Relaxed surfaces of LaPd3Se4 (Pm-3n)

Miller indices refer to the conventional cell with roughly a = 7.1 Å. A slab's termination, or an adsorbate's site, needn't be the most stable one. Unless it was free, the lattice is the bulk crystal's, which may come from another functional.

A (110) slab (6 La, 18 Pd and 24 Se atoms), relaxed in r2SCAN with the first 18 atoms held:
48
Lattice="7.0791 0 0 0 10.0113 0 0 0 30.657" pbc="T T F"
Pd 0 6.257 12.826
Pd 3.54 8.76 12.826
La 0 0 14.077
Se 1.77 2.503 14.077
Se 5.309 2.503 14.077
La 3.54 5.006 14.077
Se 1.77 7.508 14.077
Se 5.309 7.508 14.077
Pd 3.54 1.251 15.328
Pd 0 3.754 15.328
Se 1.77 0 16.58
Se 5.309 0 16.58
Se 1.77 5.006 16.58
Se 5.309 5.006 16.58
Pd 1.77 7.508 16.58
Pd 5.309 7.508 16.58
Pd 0 1.251 17.831
Pd 3.54 3.754 17.831
Se 1.754 7.568 8.892
Se 5.325 7.568 8.892
Se 1.691 2.491 8.986
Se 5.388 2.491 8.986
La 3.54 0.03 9.324
La 0 5.041 9.274
Pd 3.54 3.777 9.955
Pd 3.54 6.552 10.343
Pd 0 8.633 10.308
Pd 1.549 2.458 11.54
Pd 5.53 2.458 11.54
Se 1.825 5.025 11.535
Se 5.254 5.025 11.535
Se 1.714 9.955 11.578
Se 5.365 9.955 11.578
Se 1.796 2.468 19.002
Se 5.283 2.468 19.002
La 0 4.908 19.064
Se 1.734 7.484 19.133
Se 5.345 7.484 19.133
La 3.54 9.938 19.238
Pd 0 9.094 20.262
Pd 3.54 6.183 20.378
Pd 1.433 2.691 21.377
Pd 5.646 2.691 21.377
Pd 0 6.598 21.415
Se 1.646 0.281 21.589
Se 5.433 0.281 21.589
Se 1.849 5.06 21.819
Se 5.23 5.06 21.819

A (110) slab (6 La, 18 Pd and 24 Se atoms), relaxed in r2SCAN with the first 16 atoms held:
48
Lattice="7.0791 0 0 0 10.0113 0 0 0 29.4056" pbc="T T F"
Pd 0 6.257 12.826
Pd 3.54 8.76 12.826
La 0 0 14.077
Se 1.77 2.503 14.077
Se 5.309 2.503 14.077
La 3.54 5.006 14.077
Se 1.77 7.508 14.077
Se 5.309 7.508 14.077
Pd 3.54 1.251 15.328
Pd 0 3.754 15.328
Se 1.77 0 16.58
Se 5.309 0 16.58
Se 1.77 5.006 16.58
Se 5.309 5.006 16.58
Pd 1.77 7.508 16.58
Pd 5.309 7.508 16.58
Se 1.77 2.503 8.144
Se 5.309 2.503 8.144
Se 1.77 7.508 8.874
Se 5.309 7.508 8.874
La 3.54 0.043 9.141
La 0 4.963 9.141
Pd 0 1.788 9.654
Pd 3.54 3.217 9.654
Pd 3.54 6.372 10.25
Pd 0 8.645 10.25
Se 1.795 5.016 11.486
Se 5.284 5.016 11.486
Se 1.745 10.001 11.486
Se 5.334 10.001 11.486
Pd 1.77 2.503 11.58
Pd 5.309 2.503 11.58
Pd 0 1.184 17.842
Pd 3.54 3.822 17.842
Se 1.77 2.503 18.961
Se 5.309 2.503 18.961
Se 1.77 7.508 19.055
Se 5.309 7.508 19.055
La 0 5.048 19.253
La 3.54 9.969 19.253
Pd 3.54 6.046 20.187
Pd 0 8.971 20.187
Pd 1.77 2.503 21.322
Pd 5.309 2.503 21.322
Se 1.65 0.097 21.578
Se 5.429 0.097 21.578
Se 1.889 4.909 21.578
Se 5.19 4.909 21.578

A (211) slab (8 La, 24 Pd and 32 Se atoms), relaxed in r2SCAN:
64
Lattice="10.0113 0 0 0 12.2613 0 0 0 27.2001" pbc="T T F"
Se 2.345 5.188 8.019
Se 7.666 11.319 8.019
Pd 9.008 0.836 9.001
Pd 1.004 6.966 9.001
Se 0.047 3.073 9.053
Se 9.964 9.204 9.053
Se 5.017 3.039 9.229
Se 4.994 9.169 9.229
Pd 2.477 3.124 9.378
Pd 7.534 9.255 9.378
La 4.774 6.057 9.48
La 5.237 12.187 9.48
Pd 9.055 5.114 10.007
Pd 0.957 11.245 10.007
Se 2.504 0.882 10.503
Se 7.507 7.013 10.503
Se 7.539 1.054 10.916
Se 2.472 7.185 10.916
Pd 6.185 3.056 11.462
Pd 3.827 9.186 11.462
La 0.144 2.129 12.018
La 9.867 8.259 12.018
Se 4.976 5.067 12.243
Se 5.035 11.197 12.243
Pd 2.48 5.122 12.303
Se 10.002 5.149 12.293
Se 0.01 11.28 12.293
Pd 7.531 11.252 12.303
Pd 3.737 0.978 12.76
Pd 6.274 7.109 12.76
Se 2.556 3.021 13.633
Se 7.562 3.109 13.567
Se 2.45 9.24 13.567
Se 7.455 9.152 13.633
Pd 8.743 5.152 14.44
Pd 1.269 11.283 14.44
Se 4.996 0.981 14.907
Pd 7.486 1.009 14.898
Pd 2.526 7.14 14.898
Se 5.015 7.112 14.907
Se 9.982 1.064 14.957
Se 0.03 7.195 14.957
La 5.15 4.002 15.182
La 4.861 10.133 15.182
Pd 1.179 3.075 15.738
Pd 8.832 9.206 15.738
Se 2.533 5.076 16.284
Se 7.478 11.207 16.284
Se 7.51 5.248 16.697
Se 2.501 11.379 16.697
Pd 4.049 1.017 17.193
Pd 5.962 7.147 17.193
La 9.78 0.074 17.72
La 0.231 6.204 17.72
Pd 7.482 3.006 17.822
Pd 2.529 9.137 17.822
Se 0.011 3.092 17.971
Se 10 9.223 17.971
Se 5.053 3.058 18.147
Se 4.959 9.188 18.147
Pd 4.002 5.295 18.199
Pd 6.009 11.426 18.199
Se 7.35 0.942 19.181
Se 2.661 7.073 19.181

A (210) slab (8 La, 24 Pd and 32 Se atoms), relaxed in r2SCAN with the first 22 atoms held:
64
Lattice="7.0791 0 0 0 15.8293 0 0 0 27.512" pbc="T T F"
Se 1.77 2.374 11.777
Se 5.309 2.374 11.777
Pd 0 6.332 11.777
Se 1.77 10.289 11.777
Se 5.309 10.289 11.777
La 0 12.663 12.569
Pd 0 3.166 13.36
Se 1.77 7.123 13.36
Se 5.309 7.123 13.36
Se 1.77 15.038 13.36
Se 5.309 15.038 13.36
La 3.54 1.583 14.152
Pd 3.54 5.54 14.152
Pd 1.77 9.498 14.152
Pd 5.309 9.498 14.152
Pd 3.54 13.455 14.152
Pd 0 0 14.943
Se 1.77 3.957 14.943
Se 5.309 3.957 14.943
Se 1.77 11.872 14.943
Se 5.309 11.872 14.943
La 0 6.332 15.735
Se 1.421 10.09 7.68
Se 5.658 10.09 7.68
La 3.54 14.603 8.378
Se 1.638 0.943 8.499
Se 5.441 0.943 8.499
Pd 3.54 9.742 8.718
Pd 1.457 7.926 8.782
Pd 5.622 7.926 8.782
Pd 0 11.707 8.913
La 0 3.192 9.626
Pd 3.54 1.676 9.926
Se 1.67 5.718 9.987
Se 5.409 5.718 9.987
Se 1.669 13.24 10.052
Se 5.41 13.24 10.052
Pd 0 9.275 10.456
Pd 3.54 11.802 10.865
Pd 1.486 15.739 10.891
Pd 5.593 15.739 10.891
Pd 3.54 4.282 11.059
La 3.54 7.918 11.086
Se 1.823 0.741 16.484
Se 5.256 0.741 16.484
Se 1.84 8.725 16.515
Se 5.239 8.725 16.515
Pd 0 12.685 16.567
Pd 3.54 6.975 17.13
La 3.54 11.151 17.158
Pd 3.54 14.847 17.241
Pd 1.549 3.143 17.306
Pd 5.53 3.143 17.306
Pd 0 9.112 18.083
Se 1.872 5.433 18.179
Se 5.207 5.433 18.179
Se 1.782 13.329 18.234
Se 5.297 13.329 18.234
La 0 15.733 18.558
Pd 0 6.605 19.173
Se 1.191 2.442 19.665
Se 5.888 2.442 19.665
Se 1.163 8.6 20.232
Se 5.916 8.6 20.232

A (221) slab (10 La, 30 Pd and 40 Se atoms), relaxed in r2SCAN with the first 27 atoms held:
80
Lattice="10.0113 0 0 5.0057 15.017 0 0 0 27.4384" pbc="T T F"
La 5.006 0 11.949
Pd 3.754 3.754 11.949
Pd 11.263 11.263 11.949
Se 2.503 1.669 12.539
Se 7.508 1.669 12.539
Se 5.006 9.177 12.539
Pd 7.508 9.177 12.539
Se 10.011 9.177 12.539
La 10.011 3.337 13.129
Pd 11.263 7.091 13.129
Pd 13.766 14.6 13.129
Se 2.503 5.006 13.719
Se 7.508 5.006 13.719
Se 5.006 12.514 13.719
Pd 7.508 12.514 13.719
Se 10.011 12.514 13.719
Pd 6.257 2.92 14.309
La 5.006 6.674 14.309
Pd 3.754 10.428 14.309
Pd 2.503 0.834 14.899
Se 5.006 0.834 14.899
Se 10.011 0.834 14.899
Se 7.508 8.343 14.899
Se 12.514 8.343 14.899
Pd 8.76 6.257 15.489
La 10.011 10.011 15.489
Pd 11.263 13.766 15.489
Se 2.666 3.178 7.996
La 4.852 5.057 8.676
Se 7.659 6.214 8.842
Pd 3.735 1.183 8.914
Se 2.456 6.729 8.926
Se 10.071 14.114 8.969
Se 4.897 14.233 9.065
Pd 12.494 14.406 9.334
Pd 11.501 4.512 9.721
La 9.935 8.209 9.785
Se 10.073 2.54 10.057
Se 7.581 10.112 10.132
Se 12.41 10.055 10.055
Pd 9.07 12.137 10.057
Pd 6.387 7.861 10.247
Se 5.174 2.582 10.264
Pd 7.64 2.741 10.339
Pd 1.224 0.468 10.733
Pd 3.577 7.957 10.818
La 4.985 11.738 10.805
Pd 7.601 5.51 11.264
Se 10.088 5.774 11.355
Se 5.044 5.907 11.389
Se 7.453 13.396 11.412
Se 12.521 13.326 11.461
Se 10.069 4.205 16.009
Se 12.528 11.707 15.996
Se 5.059 4.18 16.109
Se 7.497 11.653 16.083
Pd 2.557 4.331 16.156
Pd 8.854 2.144 16.716
Pd 6.223 9.533 16.715
La 5.029 13.301 16.885
Pd 2.642 7.213 17.049
Se 7.516 0.115 17.104
Se 10.192 7.415 17.173
Se 7.532 15 17.215
Se 5.058 7.457 17.384
Pd 6.497 5.486 17.694
Pd 8.93 12.942 17.714
La 4.948 1.625 17.821
Pd 12.497 10.76 18.171
Se 4.902 10.705 18.436
Se 7.503 3.307 18.528
Se 2.508 3.489 18.517
Pd 8.731 8.811 18.492
Se 10.053 10.881 18.527
Pd 0.99 1.483 18.561
La 9.865 4.912 18.784
Pd 12.509 14.309 19.306
Se 7.667 6.824 19.405
Se 10.093 14.176 19.512
Se 4.883 14.597 19.579
